Relaxed structures from a DFT study of the aqueous cleavage of the Si-Si bond of Si(GeH3)(SiH3)(OH)-SiH3 (a cluster model of SiGe) by HF2⁻; 3 further explicit waters

They can include metastable forms and fragments. Learned potentials proposed many of the starting structures.

The reactants' complex (2 F, 1 Ge, 17 H, 4 O and 3 Si atoms, charge -1, singlet), relaxed in B3LYP-D4 in a continuum of water:
27
pbc="F F F"
O -0.053 -0.124 0.131
Si 0.44 0.751 -1.209
Si 0.207 -0.691 -3.045
Ge 2.733 1.42 -0.979
Si -0.907 2.661 -1.479
F -1.302 -2.891 2.629
F -0.881 -1.125 4.02
O -0.051 0.935 2.543
O 0.867 -2.679 0.926
O -2.448 -1.593 0.476
H -0.048 0.321 1.032
H -1.205 -1.13 -3.203
H 1.06 -1.899 -2.878
H 0.625 0.018 -4.283
H 2.922 2.337 0.249
H 3.2 2.194 -2.23
H 3.652 0.191 -0.801
H -2.336 2.289 -1.665
H -0.46 3.431 -2.671
H -0.809 3.544 -0.285
H -1.091 -1.991 3.356
H -0.708 1.643 2.624
H -0.378 0.208 3.129
H 0.135 -2.862 1.551
H 0.635 -1.796 0.57
H -2.131 -2.115 1.243
H -1.669 -1.045 0.247

The products' complex (2 F, 1 Ge, 17 H, 4 O and 3 Si atoms, charge -1, singlet), relaxed in B3LYP-D4 in a continuum of water:
27
pbc="F F F"
O -1.12 -0.931 -0.349
Si -1.805 0.317 0.561
Si -3.806 -0.071 1.747
Ge -0.685 2.449 0.586
Si 3.034 0.95 -0.049
F -2.672 0.848 -0.872
F -0.928 -0.201 2.012
O 2.24 -2.113 -1.74
O 0.273 -0.404 -2.604
O 0.874 -2.603 0.6
H -0.464 -1.495 0.125
H -3.944 0.899 2.875
H -5.06 0.042 0.945
H -3.821 -1.427 2.373
H -1.677 3.644 0.548
H 0.21 2.641 -0.671
H 0.245 2.718 1.798
H 2.769 1.224 -1.481
H 1.859 0.293 0.565
H 4.221 0.067 0.075
H 1.376 -2.195 1.321
H 1.436 -2.475 -0.204
H 2.27 -2.88 -2.332
H 0.589 0.51 -2.539
H 1.574 -1.5 -2.143
H 3.307 2.229 0.652
H -0.295 -0.535 -1.8

An intermediate (2 F, 1 Ge, 17 H, 4 O and 3 Si atoms, charge -1, singlet), relaxed in B3LYP-D4 in a continuum of water:
27
pbc="F F F"
O 0.438 0.389 0.978
Si -0.344 0.779 -0.479
Si -2.046 2.389 -0.555
Ge 1.416 2.644 -0.718
Si 0.375 -0.107 -2.533
F -1.035 -3.534 2.377
F -1.507 -0.592 -0.207
O 2.08 -1.796 0.563
O -0.961 -0.846 2.998
O -0.335 -2.969 0.167
H 0.605 -2.65 0.249
H -1.931 3.325 0.601
H -3.45 1.882 -0.554
H -1.878 3.21 -1.789
H 1.39 3.715 0.428
H 2.898 2.134 -0.638
H 1.452 3.544 -2.002
H -0.362 -1.299 -3.05
H 0.269 0.958 -3.572
H 1.815 -0.494 -2.469
H -0.105 -0.104 1.642
H 2.616 -1.664 -0.234
H -0.474 -0.703 3.824
H -0.723 -3.318 1.397
H -0.997 -1.82 2.891
H -0.844 -2.145 -0.036
H 1.638 -0.927 0.721

An intermediate (2 F, 1 Ge, 17 H, 4 O and 3 Si atoms, charge -1, singlet), relaxed in B3LYP-D4 in a continuum of water:
27
pbc="F F F"
O 0.236 -1.156 -0.927
Si -1.337 -0.799 -1.24
Si -2.755 -1.2 0.605
Ge -1.477 1.331 -2.328
Si -0.257 1.922 1.512
F 3.149 -0.94 2.008
F -1.812 -1.885 -2.389
O 2.392 0.323 -1.714
O 2.809 1.07 0.834
O 0.997 -2.326 1.3
H 0.504 -1.615 -0.071
H -3.501 -2.473 0.386
H -1.978 -1.336 1.862
H -3.748 -0.106 0.746
H -2.797 2.033 -1.95
H -0.304 2.245 -1.927
H -1.454 1.158 -3.864
H -0.892 3.278 1.214
H -0.953 1.678 2.849
H -1.22 1.092 0.662
H 2.996 0.035 1.446
H 1.612 -0.249 -1.513
H 3.065 -0.279 -2.066
H 2.732 0.827 -0.133
H 1.866 1.403 1.092
H 0.329 -2.195 1.991
H 1.797 -1.835 1.616
